Relaxed surfaces of ZrTiCrMn3 (P63mc)

Miller indices refer to the conventional cell with roughly a = 5.2 Å, c = 7.8 Å. A slab's termination, or an adsorbate's site, needn't be the most stable one. Unless it was free, the lattice is the bulk crystal's, which may come from another functional.

A (10-10) slab (6 Cr, 18 Mn, 6 Ti and 6 Zr atoms, net moment 27.7 μB), relaxed in r2SCAN:
36
Lattice="5.2094 0 0 0 7.8906 0 0 0 27.0857" pbc="T T F"
Mn 2.605 5.958 7.385
Zr 0 4.466 7.607
Ti 0 7.336 7.79
Mn 1.255 1.955 8.271
Mn 3.954 1.955 8.271
Cr 2.605 3.939 8.983
Cr 2.605 7.878 9.022
Mn 1.273 5.888 9.769
Mn 3.936 5.888 9.769
Ti 0 3.49 10.504
Zr 0 0.485 10.553
Mn 2.605 1.956 10.56
Zr 2.605 4.443 12.016
Mn 0 5.888 12.005
Ti 2.605 7.408 12.035
Mn 1.331 1.954 12.786
Mn 3.878 1.954 12.786
Cr 0 3.925 13.537
Cr 0 7.871 13.548
Mn 1.331 5.9 14.3
Mn 3.878 5.9 14.3
Zr 2.605 0.497 15.069
Mn 0 1.943 15.081
Ti 2.605 3.462 15.051
Zr 0 4.43 16.532
Mn 2.605 5.901 16.525
Ti 0 7.435 16.582
Mn 1.273 1.943 17.317
Mn 3.936 1.943 17.317
Cr 2.605 3.933 18.063
Cr 2.605 7.885 18.103
Mn 1.255 5.9 18.815
Mn 3.954 5.9 18.815
Ti 0 3.391 19.296
Zr 0 0.521 19.479
Mn 2.605 2.013 19.701

A (0001) slab (8 Cr, 24 Mn, 8 Ti and 8 Zr atoms, net moment 28.5 μB), relaxed in r2SCAN with the first 22 atoms held:
48
Lattice="5.2094 0 0 0 9.023 0 0 0 30.7811" pbc="T T F"
Zr 2.605 1.504 11.959
Zr 0 6.015 11.959
Mn 0 1.531 13.416
Mn 1.279 3.746 13.416
Mn 3.931 3.746 13.416
Mn 2.605 6.043 13.416
Mn 1.326 8.257 13.416
Mn 3.883 8.257 13.416
Ti 2.605 1.504 14.933
Ti 0 6.015 14.933
Cr 0 0 15.391
Cr 2.605 4.512 15.391
Zr 0 3.008 15.904
Zr 2.605 7.519 15.904
Mn 1.326 0.766 17.362
Mn 3.883 0.766 17.362
Mn 2.605 2.98 17.362
Mn 1.279 5.277 17.362
Mn 3.931 5.277 17.362
Mn 0 7.492 17.362
Ti 0 3.008 18.878
Ti 2.605 7.519 18.878
Cr 0 9.011 7.444
Zr 2.605 7.377 8.145
Zr 0 3.099 8.177
Mn 1.326 0.77 9.439
Mn 3.884 0.77 9.439
Mn 0 7.467 9.417
Mn 2.605 3.003 9.459
Mn 1.295 5.252 9.501
Mn 3.914 5.252 9.501
Ti 0 2.996 10.979
Ti 2.605 7.529 10.978
Cr 0 9.017 11.421
Cr 2.605 4.506 11.46
Cr 0 0 19.335
Cr 2.605 4.514 19.351
Zr 2.605 1.506 19.846
Zr 0 6.014 19.842
Mn 0 1.52 21.35
Mn 1.276 3.741 21.342
Mn 3.933 3.741 21.342
Mn 2.605 6.046 21.337
Mn 1.315 8.271 21.355
Mn 3.895 8.271 21.355
Ti 2.605 1.515 22.584
Ti 0 5.988 22.593
Cr 2.605 4.538 23.364

A (11-22) slab (10 Cr, 30 Mn, 10 Ti and 10 Zr atoms, net moment 39.8 μB), relaxed in r2SCAN with the first 22 atoms held:
60
Lattice="9.023 0 0 0 9.4551 0 0 0 25.0332" pbc="T T F"
Mn 6.043 0.617 11.012
Mn 7.492 5.345 11.012
Ti 1.504 1.883 11.847
Ti 3.008 6.61 11.847
Cr 4.512 2.265 12.1
Mn 0.766 4.614 12.119
Mn 5.277 4.64 12.079
Cr 0 6.992 12.1
Mn 3.746 9.342 12.119
Mn 8.257 9.368 12.079
Zr 7.519 2.693 12.383
Zr 6.015 7.421 12.383
Mn 2.98 3.91 13.186
Mn 1.531 8.637 13.186
Ti 6.015 0.448 14.021
Ti 7.519 5.175 14.021
Cr 0 0.83 14.273
Mn 0.766 3.205 14.253
Mn 5.277 3.179 14.292
Cr 4.512 5.557 14.273
Mn 3.746 7.933 14.253
Mn 8.257 7.907 14.292
Cr 9.006 0.503 7.635
Cr 4.529 5.231 7.635
Ti 3.039 0.072 7.688
Mn 8.146 2.951 7.713
Ti 1.472 4.8 7.688
Mn 5.389 7.678 7.713
Mn 3.833 2.805 7.754
Mn 0.678 7.532 7.754
Zr 6.023 0.884 8.15
Zr 7.511 5.611 8.15
Mn 1.526 2.091 8.832
Mn 2.985 6.819 8.832
Ti 5.994 3.312 9.73
Ti 7.54 8.039 9.73
Mn 3.758 1.342 9.89
Mn 8.228 1.307 9.909
Cr 8.992 3.682 9.945
Mn 5.307 6.034 9.909
Mn 0.753 6.07 9.89
Cr 4.543 8.409 9.945
Zr 2.996 4.12 10.201
Zr 1.515 8.848 10.201
Zr 3.012 1.25 14.54
Zr 1.5 5.978 14.54
Mn 7.49 2.445 15.335
Mn 6.045 7.173 15.335
Ti 3.04 3.688 16.093
Ti 1.472 8.415 16.093
Mn 5.266 1.728 16.435
Mn 8.268 6.455 16.435
Mn 0.741 1.639 16.455
Cr 0.013 4.063 16.521
Mn 3.77 6.367 16.455
Cr 4.498 8.79 16.521
Zr 6.004 4.512 16.664
Zr 7.53 9.239 16.664
Mn 2.976 1.048 17.563
Mn 1.536 5.776 17.563

A (11-20) slab (10 Cr, 30 Mn, 10 Ti and 10 Zr atoms, net moment 45.9 μB), relaxed in r2SCAN:
60
Lattice="7.8906 0 0 0 9.023 0 0 0 28.0712" pbc="T T F"
Mn 5.941 0.911 7.378
Mn 1.995 8.112 7.378
Cr 3.936 0.013 8.766
Mn 1.955 1.554 8.775
Mn 5.9 7.469 8.775
Cr 7.882 9.01 8.766
Zr 4.468 3.077 8.911
Zr 0.522 5.946 8.911
Ti 7.332 2.934 9.072
Ti 3.387 6.089 9.072
Mn 5.881 0.801 10.115
Mn 1.963 3.777 10.085
Mn 5.908 5.246 10.085
Mn 1.936 8.222 10.115
Zr 0.503 1.507 11.447
Ti 3.484 1.542 11.42
Mn 5.892 2.985 11.445
Cr 3.928 4.518 11.447
Cr 7.874 4.505 11.447
Mn 1.947 6.038 11.445
Zr 4.448 7.516 11.447
Ti 7.43 7.481 11.42
Mn 5.894 0.758 12.703
Mn 1.949 8.265 12.703
Mn 1.956 3.744 12.752
Mn 5.902 5.279 12.752
Cr 3.922 0.005 14.036
Mn 1.957 1.536 14.036
Zr 4.443 3.018 14.036
Ti 7.414 3.014 14.036
Zr 0.497 6.005 14.036
Ti 3.468 6.009 14.036
Mn 5.902 7.487 14.036
Cr 7.868 9.018 14.036
Mn 1.956 3.744 15.319
Mn 5.902 5.279 15.319
Mn 5.894 0.758 15.368
Mn 1.949 8.265 15.368
Zr 0.503 1.507 16.624
Mn 5.892 2.985 16.626
Cr 3.928 4.518 16.625
Cr 7.874 4.505 16.625
Mn 1.947 6.038 16.626
Zr 4.448 7.516 16.624
Ti 3.484 1.542 16.651
Ti 7.43 7.481 16.651
Mn 5.881 0.801 17.956
Mn 1.963 3.777 17.986
Mn 5.908 5.246 17.986
Mn 1.936 8.222 17.956
Ti 7.332 2.934 18.999
Ti 3.387 6.089 18.999
Zr 4.468 3.077 19.161
Zr 0.522 5.946 19.161
Cr 3.936 0.013 19.305
Mn 1.955 1.554 19.296
Mn 5.9 7.469 19.296
Cr 7.882 9.01 19.305
Mn 5.941 0.911 20.693
Mn 1.995 8.112 20.693

A (10-11) slab (6 Cr, 18 Mn, 6 Ti and 6 Zr atoms, net moment 24.3 μB), relaxed in r2SCAN with the first 12 atoms held:
36
Lattice="5.2094 0 0 2.6047 9.0892 0 0 0 26.0968" pbc="T T F"
Zr 2.605 6.534 11.417
Mn 2.605 3.642 11.463
Cr 2.605 1.17 11.814
Ti 5.209 4.944 12.24
Mn 5.209 7.786 12.164
Ti 5.209 0.026 12.893
Mn 1.279 2.501 13.457
Mn 3.931 2.501 13.457
Cr 2.605 4.595 13.773
Mn 3.931 6.686 14.086
Mn 6.488 6.686 14.086
Zr 2.605 0.123 14.68
Mn 5.209 6.147 7.499
Zr 5.209 8.91 7.572
Cr 5.209 3.478 7.793
Mn 5.209 0.965 8.206
Ti 2.605 7.347 8.426
Ti 2.605 2.219 9.13
Mn 3.894 4.756 9.529
Mn 6.525 4.756 9.529
Cr 5.209 6.866 9.842
Mn 3.885 8.937 10.161
Mn 6.534 8.937 10.161
Zr 5.209 2.341 10.788
Zr 5.209 4.291 15.316
Mn 5.209 1.435 15.435
Cr 2.605 8.016 15.695
Mn 2.605 5.55 16.071
Ti 2.605 2.713 16.151
Ti 5.209 6.838 16.766
Mn 1.334 0.114 17.398
Mn 3.876 0.114 17.398
Cr 5.209 2.28 17.794
Mn 1.296 4.5 18.01
Mn 3.914 4.5 18.01
Zr 2.605 6.932 18.493

A (10-12) slab (8 Cr, 24 Mn, 8 Ti and 8 Zr atoms, net moment 32.4 μB), relaxed in r2SCAN with the first 18 atoms held:
48
Lattice="5.2094 0 0 0 11.9865 0 0 0 26.6208" pbc="T T F"
Zr 0 5.854 11.201
Mn 2.605 1.931 11.327
Cr 2.605 4.384 11.805
Cr 0 10.377 11.805
Mn 2.605 6.834 12.28
Ti 0 2.95 12.45
Mn 1.326 0.264 12.784
Mn 3.883 0.264 12.784
Zr 2.605 9.583 13.181
Ti 0 7.811 13.44
Mn 1.279 5.105 13.792
Mn 3.931 5.105 13.792
Zr 2.605 2.458 14.171
Mn 0 10.522 14.296
Cr 0 0.988 14.774
Cr 2.605 6.981 14.774
Mn 0 3.438 15.25
Ti 2.605 11.54 15.42
Mn 1.309 0 7.825
Mn 3.901 0 7.825
Ti 0 2.656 7.77
Mn 0 5.459 8.35
Zr 2.605 9.301 8.31
Cr 0 7.891 8.745
Cr 2.605 1.824 8.842
Mn 0 10.29 9.343
Ti 2.605 6.325 9.586
Mn 1.268 3.699 9.816
Mn 3.941 3.699 9.816
Zr 0 1.007 10.224
Ti 2.605 11.186 10.454
Mn 1.337 8.498 10.805
Mn 3.872 8.498 10.805
Mn 1.272 8.885 15.806
Mn 3.938 8.885 15.806
Zr 0 6.15 16.153
Ti 2.605 4.344 16.433
Mn 1.354 1.704 16.717
Mn 3.855 1.704 16.717
Zr 0 11.149 17.146
Mn 2.605 7.043 17.258
Cr 0 3.496 17.753
Cr 2.605 9.469 17.874
Ti 0 8.039 18.158
Mn 2.605 11.924 18.167
Mn 1.316 5.333 18.742
Mn 3.893 5.333 18.742
Zr 2.605 2.725 18.953

A (10-13) slab (10 Cr, 30 Mn, 10 Ti and 10 Zr atoms, net moment 40.3 μB), relaxed in r2SCAN with the first 19 atoms held:
60
Lattice="5.2094 0 0 2.6047 15.6666 0 0 0 26.1594" pbc="T T F"
Ti 2.605 12.217 11.068
Mn 2.605 0.396 11.638
Cr 5.209 3.965 11.843
Mn 2.605 7.533 12.044
Zr 5.209 11.408 12.665
Mn 3.883 14.079 12.795
Mn 6.536 14.079 12.795
Ti 5.209 1.136 12.962
Zr 2.605 2.925 13.044
Cr 2.605 9.85 12.979
Mn 1.326 5.619 13.16
Mn 3.883 5.619 13.16
Ti 5.209 8.32 13.34
Mn 2.605 12.165 13.91
Cr 2.605 0.068 14.115
Mn 5.209 3.635 14.317
Zr 2.605 7.51 14.937
Mn 3.931 10.181 15.067
Mn 6.488 10.181 15.067
Mn 2.605 15.437 7.507
Zr 2.605 3.518 8.218
Mn 1.292 6.332 8.239
Mn 3.917 6.332 8.239
Cr 5.209 2.08 8.359
Zr 2.605 10.717 8.567
Mn 3.88 13.419 8.645
Mn 6.539 13.419 8.645
Ti 5.209 8.975 8.65
Ti 2.605 0.381 8.846
Mn 5.209 4.355 9.384
Cr 2.605 7.905 9.576
Mn 5.209 11.41 9.766
Zr 2.605 15.309 10.38
Mn 1.334 2.308 10.493
Mn 3.875 2.308 10.493
Ti 2.605 5.023 10.65
Cr 5.209 13.723 10.723
Zr 5.209 6.835 10.793
Mn 3.928 9.529 10.911
Mn 6.491 9.529 10.911
Cr 5.209 5.966 15.23
Ti 5.209 12.848 15.254
Zr 2.605 14.656 15.31
Mn 1.274 1.745 15.489
Mn 3.935 1.745 15.489
Ti 2.605 4.412 15.634
Mn 5.209 8.321 16.279
Cr 2.605 11.772 16.421
Mn 5.209 15.335 16.562
Zr 5.209 3.689 17.241
Mn 1.345 6.26 17.257
Mn 3.865 6.26 17.257
Ti 2.605 9.007 17.273
Zr 5.209 10.759 17.526
Ti 5.209 0.496 17.632
Cr 2.605 1.945 17.643
Mn 3.915 13.407 17.717
Mn 6.503 13.407 17.717
Mn 2.605 4.306 18.453
Cr 5.209 7.771 18.762

A (20-21) slab (10 Cr, 30 Mn, 10 Ti and 10 Zr atoms, net moment 45.1 μB), relaxed in r2SCAN with the first 20 atoms held:
60
Lattice="5.2094 0 0 2.6047 16.4133 0 0 0 25.3569" pbc="T T F"
Cr 5.209 15.156 10.753
Mn 2.605 4.852 10.907
Mn 3.883 13.048 10.947
Mn 6.536 13.048 10.947
Ti 2.605 10.509 10.989
Ti 5.209 6.303 11.35
Cr 2.605 2.536 11.838
Zr 2.605 15.237 12.34
Mn 3.931 8.435 12.728
Mn 6.488 8.435 12.728
Zr 5.209 11.03 12.702
Mn 2.605 0.217 12.767
Cr 2.605 6.33 12.922
Mn 1.279 4.221 13.116
Mn 3.931 4.221 13.116
Mn 2.605 12.439 13.076
Ti 5.209 1.683 13.158
Ti 5.209 13.889 13.519
Cr 2.605 10.123 14.007
Zr 5.209 6.41 14.509
Cr 5.209 3.695 7.356
Zr 2.605 0.059 8.118
Mn 5.209 1.411 8.383
Mn 3.881 9.793 8.366
Mn 6.537 9.793 8.366
Cr 5.209 7.566 8.478
Zr 2.605 12.393 8.46
Mn 5.209 13.766 8.711
Mn 1.303 5.387 8.765
Mn 3.907 5.387 8.765
Ti 2.605 2.829 8.962
Ti 2.605 15.156 9.349
Cr 5.209 11.411 9.661
Zr 2.605 7.64 10.165
Mn 1.289 0.851 10.559
Mn 3.92 0.851 10.559
Zr 5.209 3.397 10.551
Mn 5.209 9.002 10.559
Zr 2.605 2.224 14.863
Mn 3.933 16.017 14.916
Mn 6.486 16.017 14.916
Mn 2.605 7.807 14.951
Cr 2.605 13.915 15.073
Mn 5.209 3.652 15.29
Ti 5.209 9.297 15.334
Mn 3.928 11.784 15.282
Mn 6.491 11.784 15.282
Ti 2.605 5.077 15.71
Cr 5.209 1.292 16.183
Zr 5.209 13.954 16.587
Zr 2.605 9.835 16.929
Mn 1.283 7.247 17.085
Mn 3.927 7.247 17.085
Ti 2.605 0.395 17.242
Mn 2.605 15.376 17.213
Cr 5.209 5.064 17.332
Mn 1.333 2.893 17.532
Mn 3.877 2.893 17.532
Mn 5.209 11.158 17.517
Ti 2.605 12.636 17.571

A (21-30) slab (14 Cr, 42 Mn, 14 Ti and 14 Zr atoms, net moment 66.1 μB), relaxed in r2SCAN:
84
Lattice="7.8906 0 0 0 13.7829 0 0 0 28.1251" pbc="T T F"
Mn 5.924 10.417 7.36
Mn 2.005 8.638 7.708
Zr 4.453 12.757 8.434
Mn 1.961 11.308 8.623
Ti 7.322 12.686 8.588
Cr 3.938 9.802 8.905
Cr 7.878 9.79 8.894
Mn 5.958 1.53 9.062
Mn 5.901 8.274 9.18
Mn 1.948 13.723 9.461
Zr 0.525 6.83 9.631
Ti 3.391 6.998 9.76
Mn 5.882 10.833 10.076
Zr 4.476 4.018 10.153
Mn 1.95 2.539 10.327
Ti 7.336 3.92 10.343
Mn 1.933 9.27 10.376
Cr 3.937 1.014 10.573
Cr 7.879 0.991 10.61
Mn 5.912 6.367 10.909
Mn 5.885 13.262 10.891
Mn 1.973 4.939 11.19
Zr 0.483 11.784 11.212
Ti 3.481 11.813 11.182
Mn 5.888 2.03 11.758
Ti 7.435 8.813 11.798
Zr 4.448 8.852 11.814
Mn 1.958 0.498 12.074
Mn 1.949 7.402 12.11
Cr 3.931 5.913 12.381
Cr 7.874 5.899 12.391
Mn 5.891 11.328 12.608
Mn 5.896 4.408 12.662
Ti 3.489 2.988 12.907
Mn 1.947 9.826 12.903
Zr 0.504 2.967 12.951
Zr 4.449 0.021 13.463
Ti 7.405 0.008 13.482
Mn 5.908 6.907 13.52
Mn 1.954 5.41 13.815
Mn 1.958 12.339 13.757
Cr 3.923 10.836 14.063
Cr 7.868 10.823 14.063
Mn 5.899 2.465 14.31
Mn 5.903 9.32 14.368
Mn 1.962 0.969 14.605
Ti 3.46 7.868 14.643
Zr 0.503 7.855 14.662
Zr 4.449 4.909 15.175
Ti 7.434 4.887 15.218
Mn 5.892 11.833 15.222
Mn 1.951 3.467 15.463
Mn 1.945 10.33 15.517
Cr 3.928 1.977 15.734
Cr 7.876 1.963 15.745
Mn 5.894 0.474 16.015
Mn 5.903 7.378 16.051
Zr 0.503 12.807 16.311
Ti 3.49 12.846 16.327
Mn 1.943 5.845 16.367
Mn 5.918 2.937 16.935
Ti 7.426 9.846 16.943
Zr 4.428 9.875 16.913
Mn 1.967 1.509 17.216
Mn 1.94 8.396 17.234
Cr 3.933 6.885 17.515
Cr 7.882 6.862 17.552
Mn 5.878 12.389 17.749
Ti 3.391 3.956 17.782
Mn 5.896 5.337 17.799
Zr 0.531 3.858 17.972
Mn 1.936 10.826 18.049
Ti 7.336 0.878 18.366
Zr 4.47 1.046 18.494
Mn 5.894 7.936 18.664
Mn 1.956 13.385 18.946
Mn 2.013 6.346 19.063
Cr 3.932 11.869 19.231
Cr 7.883 11.857 19.221
Ti 3.377 8.973 19.537
Mn 5.906 10.351 19.502
Zr 0.508 8.901 19.691
Mn 5.95 13.02 20.417
Mn 1.978 11.242 20.765

A (11-21) slab (10 Cr, 30 Mn, 10 Ti and 10 Zr atoms, net moment 40.7 μB), relaxed in r2SCAN with the first 24 atoms held:
60
Lattice="9.023 0 0 4.5115 8.3094 0 0 0 26.9145" pbc="T T F"
Ti 10.527 6.225 11.21
Cr 4.512 6.66 11.354
Zr 7.519 7.147 11.515
Mn 8.257 4.384 11.949
Mn 7.492 0.222 11.972
Mn 3.746 4.369 11.994
Ti 3.008 1.662 12.447
Cr 9.023 2.097 12.59
Zr 6.015 2.584 12.751
Mn 10.554 3.968 13.208
Mn 5.277 8.116 13.231
Mn 9.789 8.131 13.186
Ti 6.015 5.408 13.684
Cr 9.023 5.843 13.827
Zr 12.031 6.331 13.988
Mn 3.746 3.568 14.422
Mn 7.492 7.715 14.445
Mn 8.257 3.553 14.468
Ti 7.519 0.845 14.92
Cr 4.512 1.28 15.064
Zr 1.504 1.768 15.225
Mn 6.043 3.152 15.682
Mn 5.277 7.314 15.659
Mn 9.789 7.299 15.704
Cr 8.921 3.764 7.55
Ti 3.01 3.252 7.757
Zr 5.973 4.372 7.984
Mn 5.402 1.637 8.181
Mn 9.718 1.488 8.261
Mn 10.569 5.54 8.292
Cr 8.943 7.485 8.701
Ti 5.979 7.075 9.005
Zr 12.051 7.953 9.1
Mn 3.786 5.19 9.444
Mn 2.996 1.091 9.504
Mn 8.196 5.179 9.476
Ti 7.512 2.465 10.035
Cr 4.535 2.907 10.164
Zr 10.531 3.382 10.304
Mn 0.75 0.647 10.706
Mn 5.319 0.583 10.692
Mn 6.035 4.774 10.757
Ti 10.544 4.585 16.183
Cr 4.516 5.026 16.264
Zr 7.521 5.533 16.455
Mn 8.243 2.755 16.945
Mn 12.011 6.818 16.876
Mn 3.751 2.758 16.994
Ti 3.045 0.039 17.352
Cr 8.992 0.452 17.61
Zr 6.013 0.935 17.579
Mn 5.249 6.434 18.184
Mn 9.785 6.467 18.162
Mn 1.538 2.327 18.251
Ti 5.988 3.769 18.436
Cr 8.965 4.211 18.899
Zr 3.041 4.686 18.887
Mn 3.997 1.815 19.444
Mn 7.487 6.228 19.425
Mn 7.999 1.915 19.557

A (11-23) slab (12 Cr, 36 Mn, 12 Ti and 12 Zr atoms, net moment 47.4 μB), relaxed in r2SCAN with the first 29 atoms held:
72
Lattice="9.023 0 0 4.5115 11.105 0 0 0 26.0876" pbc="T T F"
Zr 10.527 10.595 11.084
Mn 3.746 1.425 11.202
Mn 8.257 1.459 11.168
Mn 7.492 6.995 11.185
Ti 1.504 3.436 11.326
Cr 4.512 3.761 11.648
Zr 7.519 4.126 12.01
Mn 1.531 0.526 12.11
Mn 5.277 6.095 12.093
Mn 9.789 6.061 12.127
Ti 12.031 8.072 12.251
Cr 9.023 8.397 12.574
Zr 6.015 8.762 12.935
Mn 2.98 5.162 13.035
Mn 8.257 10.731 13.018
Mn 12.769 10.697 13.052
Ti 6.015 1.603 13.177
Cr 9.023 1.928 13.499
Zr 3.008 2.293 13.86
Mn 9.789 4.262 13.944
Mn 5.277 4.228 13.978
Mn 10.554 9.798 13.961
Ti 7.519 6.239 14.102
Cr 4.512 6.564 14.425
Zr 10.527 6.929 14.786
Mn 7.492 3.329 14.886
Mn 3.746 8.898 14.869
Mn 8.257 8.865 14.903
Ti 6.015 10.875 15.028
Mn 3.943 5.207 7.549
Ti 10.633 7.238 7.832
Cr 4.57 7.583 7.864
Mn 10.508 4.337 8.33
Zr 7.571 7.685 8.421
Mn 9.662 9.767 8.426
Mn 5.509 9.903 8.409
Ti 7.569 0.629 8.73
Cr 4.506 1.093 8.764
Zr 1.489 1.402 9.319
Mn 8.231 3.299 9.298
Mn 12.025 8.925 9.35
Mn 3.687 3.382 9.4
Ti 5.978 5.265 9.597
Cr 9.01 5.591 9.788
Zr 3.022 5.99 10.14
Mn 5.327 7.895 10.237
Mn 9.803 7.93 10.227
Mn 6.047 2.37 10.283
Ti 7.552 9.864 10.446
Cr 4.556 10.23 10.73
Cr 4.515 0.09 15.313
Zr 7.537 0.425 15.686
Mn 5.299 2.448 15.814
Mn 9.809 2.405 15.847
Mn 6.05 7.976 15.778
Ti 3.027 4.365 15.961
Cr 9.019 4.716 16.322
Zr 6.003 5.128 16.606
Mn 3.002 1.442 16.688
Mn 3.664 6.943 16.714
Mn 8.291 7.063 16.726
Ti 10.504 9.017 16.782
Cr 4.507 9.253 17.282
Zr 7.542 9.728 17.497
Mn 5.281 0.428 17.599
Mn 0.778 0.533 17.635
Ti 7.596 2.47 17.571
Mn 10.499 6.007 17.735
Cr 4.622 2.745 18.226
Zr 1.59 3.136 18.399
Mn 3.753 5.048 18.519
Mn 12.015 10.794 18.607

A (20-23) slab (14 Cr, 42 Mn, 14 Ti and 14 Zr atoms, net moment 57.9 μB), relaxed in r2SCAN with the first 32 atoms held:
84
Lattice="5.2094 0 0 2.6047 20.79 0 0 0 26.7622" pbc="T T F"
Mn 2.605 3.538 11.385
Mn 3.883 13.96 11.354
Mn 6.536 13.96 11.354
Cr 2.605 6.034 11.508
Mn 2.605 8.527 11.629
Mn 3.931 18.895 11.66
Mn 6.488 18.895 11.66
Zr 2.605 11.376 12.128
Cr 5.209 0.102 12.364
Ti 5.209 4.707 12.351
Zr 2.605 16.329 12.413
Ti 5.209 9.66 12.637
Mn 1.326 2.097 13.066
Mn 3.883 2.097 13.066
Mn 5.209 12.465 13.098
Cr 5.209 14.96 13.22
Mn 5.209 17.453 13.341
Mn 1.279 7.032 13.372
Mn 3.931 7.032 13.372
Zr 5.209 20.303 13.84
Zr 2.605 4.465 14.125
Cr 2.605 9.029 14.077
Ti 2.605 13.634 14.064
Ti 2.605 18.586 14.349
Mn 5.209 0.601 14.81
Mn 3.931 11.023 14.778
Mn 6.488 11.023 14.778
Cr 5.209 3.097 14.933
Mn 5.209 5.59 15.053
Mn 3.883 15.958 15.085
Mn 6.536 15.958 15.085
Zr 5.209 8.439 15.552
Ti 5.209 3.773 7.771
Mn 5.209 6.616 7.964
Cr 5.209 9.145 7.987
Mn 3.96 16.914 7.972
Mn 6.459 16.914 7.972
Mn 1.296 1.178 8.205
Mn 3.913 1.178 8.205
Mn 5.209 11.711 8.193
Zr 5.209 14.439 8.728
Cr 2.605 3.093 8.946
Ti 2.605 7.616 9.013
Zr 5.209 19.286 9.037
Ti 2.605 12.688 9.314
Mn 1.275 5.079 9.642
Mn 3.935 5.079 9.642
Mn 2.605 15.395 9.669
Cr 2.605 17.907 9.792
Mn 1.325 9.987 9.938
Mn 3.885 9.987 9.938
Mn 2.605 20.442 9.927
Zr 5.209 2.478 10.433
Cr 5.209 11.971 10.644
Zr 5.209 7.395 10.695
Ti 5.209 16.576 10.653
Ti 2.605 0.705 10.894
Ti 2.605 1.796 15.798
Zr 5.209 13.379 15.822
Cr 5.209 17.978 15.809
Ti 2.605 6.721 16.09
Mn 2.605 9.556 16.528
Cr 2.605 12.034 16.627
Mn 3.881 19.991 16.554
Mn 6.537 19.991 16.554
Mn 1.362 4.123 16.761
Mn 3.847 4.123 16.761
Mn 2.605 14.568 16.843
Zr 2.605 17.409 17.18
Zr 5.209 1.637 17.523
Ti 5.209 10.663 17.459
Cr 5.209 6.054 17.581
Ti 5.209 15.572 17.59
Mn 1.319 8.083 18.202
Mn 3.89 8.083 18.202
Mn 5.209 18.323 18.375
Cr 2.605 0.105 18.528
Mn 2.605 2.577 18.469
Mn 3.926 12.924 18.528
Mn 6.492 12.924 18.528
Zr 2.605 5.582 18.826
Ti 2.605 19.725 18.913
Zr 2.605 10.379 19.138
Cr 2.605 15.115 19.258
